Relaxed surfaces of Nb13Ge3 (Fm-3)

Miller indices refer to the conventional cell with roughly a = 10.3 Å. A slab's termination, or an adsorbate's site, needn't be the most stable one. Unless it was free, the lattice is the bulk crystal's, which may come from another functional.

A (311) slab (24 Ge and 104 Nb atoms), relaxed in r2SCAN:
128
Lattice="12.6775 0 0 4.2258 14.0155 0 0 0 27.2639" pbc="T T F"
Nb 4.268 13.816 7.526
Nb 14.418 13.038 7.806
Nb 1.997 3.831 8.045
Nb 12.57 5.886 8.005
Nb 4.14 11.152 8.015
Nb 11.175 13.102 8.036
Nb 9.094 6.165 8.092
Ge 8.61 1.342 8.239
Ge 10.774 8.393 8.276
Nb 7.012 3.678 8.596
Nb 10.085 3.808 8.59
Nb 9.187 10.701 8.578
Nb 12.166 10.858 8.603
Nb 4.157 5.298 8.735
Nb 6.282 12.303 8.729
Ge 4.241 2.512 8.931
Ge 6.347 9.517 8.934
Nb 1.604 1.357 9.263
Nb 11.13 1.486 9.397
Nb 6.204 6.653 9.434
Nb 3.806 8.394 9.351
Nb 8.382 13.652 9.438
Nb 13.273 8.57 9.479
Ge 12.681 3.823 9.837
Ge 14.818 10.925 9.825
Nb 6.35 1.002 9.986
Nb 8.468 8.008 9.978
Nb 14.218 6.216 10.118
Nb 11.198 6.255 10.062
Nb 13.316 13.289 10.125
Nb 16.369 13.268 10.221
Nb 8.433 5.122 10.527
Nb 10.575 12.14 10.569
Nb 5.751 3.976 10.822
Nb 7.914 10.948 10.828
Nb 8.477 2.228 10.904
Nb 2.67 3.948 10.865
Nb 10.61 9.235 10.923
Nb 4.773 10.959 10.905
Ge 4.19 6.366 11.35
Ge 6.324 13.348 11.342
Nb 3.688 1.718 11.626
Nb 10.591 3.496 11.644
Nb 5.808 8.729 11.632
Nb 13.188 1.724 11.684
Nb 2.649 8.754 11.657
Nb 12.71 10.508 11.671
Ge 10.569 0.677 12.096
Ge 12.703 7.665 12.067
Nb 12.665 4.829 12.472
Nb 6.862 6.523 12.487
Nb 10.082 6.572 12.451
Nb 14.785 11.845 12.497
Nb 8.974 13.528 12.482
Nb 12.192 13.582 12.458
Ge 6.345 1.891 12.831
Ge 8.468 8.887 12.841
Nb 2.083 6.077 13.222
Nb 4.199 13.091 13.232
Nb 4.782 4.261 13.255
Nb 7.882 4.313 13.287
Nb 6.914 11.268 13.254
Nb 10.007 11.3 13.292
Nb 2.107 3.181 13.63
Nb 4.232 10.197 13.634
Nb 2.14 0.287 14.032
Nb 9.009 2.078 13.972
Nb 12.102 2.111 14.01
Nb 4.256 7.301 14.042
Nb 11.134 9.065 13.977
Nb 14.234 9.117 14.009
Ge 10.548 4.491 14.423
Ge 12.671 11.487 14.433
Nb 4.231 1.533 14.767
Nb 8.934 6.807 14.813
Nb 12.154 6.856 14.777
Nb 6.351 8.549 14.791
Nb 11.05 13.812 14.805
Nb 14.268 13.866 14.782
Ge 6.314 5.714 15.197
Ge 8.447 12.702 15.168
Nb 6.306 2.871 15.593
Nb 3.69 4.625 15.607
Nb 13.208 4.649 15.632
Nb 8.425 9.882 15.62
Nb 5.828 11.655 15.58
Nb 15.328 11.66 15.638
Ge 0.014 0.031 15.922
Ge 2.149 7.012 15.914
Nb 8.406 4.144 16.341
Nb 1.566 2.419 16.359
Nb 11.102 2.43 16.436
Nb 3.669 9.431 16.399
Nb 13.265 9.403 16.442
Nb 10.54 11.151 16.36
Nb 8.441 1.238 16.695
Nb 10.584 8.256 16.737
Nb 2.647 0.11 17.043
Nb 5.701 0.09 17.139
Nb 4.799 7.162 17.146
Nb 7.818 7.124 17.202
Nb 10.548 5.37 17.286
Nb 12.666 12.377 17.278
Ge 4.198 2.453 17.439
Ge 6.335 9.556 17.427
Nb 5.743 4.808 17.784
Nb 12.812 6.725 17.83
Nb 14.86 13.742 17.826
Nb 2.532 4.984 17.913
Nb 7.886 11.893 17.867
Nb 4.735 12.022 18.001
Ge 12.669 3.861 18.33
Ge 14.775 10.867 18.333
Nb 12.734 1.076 18.535
Nb 14.859 8.081 18.529
Nb 6.851 2.52 18.661
Nb 9.829 2.677 18.686
Nb 8.931 9.571 18.673
Nb 12.004 9.7 18.668
Ge 8.242 4.986 18.988
Ge 10.406 12.037 19.025
Nb 7.841 0.276 19.228
Nb 2.198 2.226 19.249
Nb 9.922 7.214 19.172
Nb 4.342 9.548 19.219
Nb 6.446 7.492 19.259
Nb 4.598 0.34 19.458
Nb 6.297 13.578 19.738
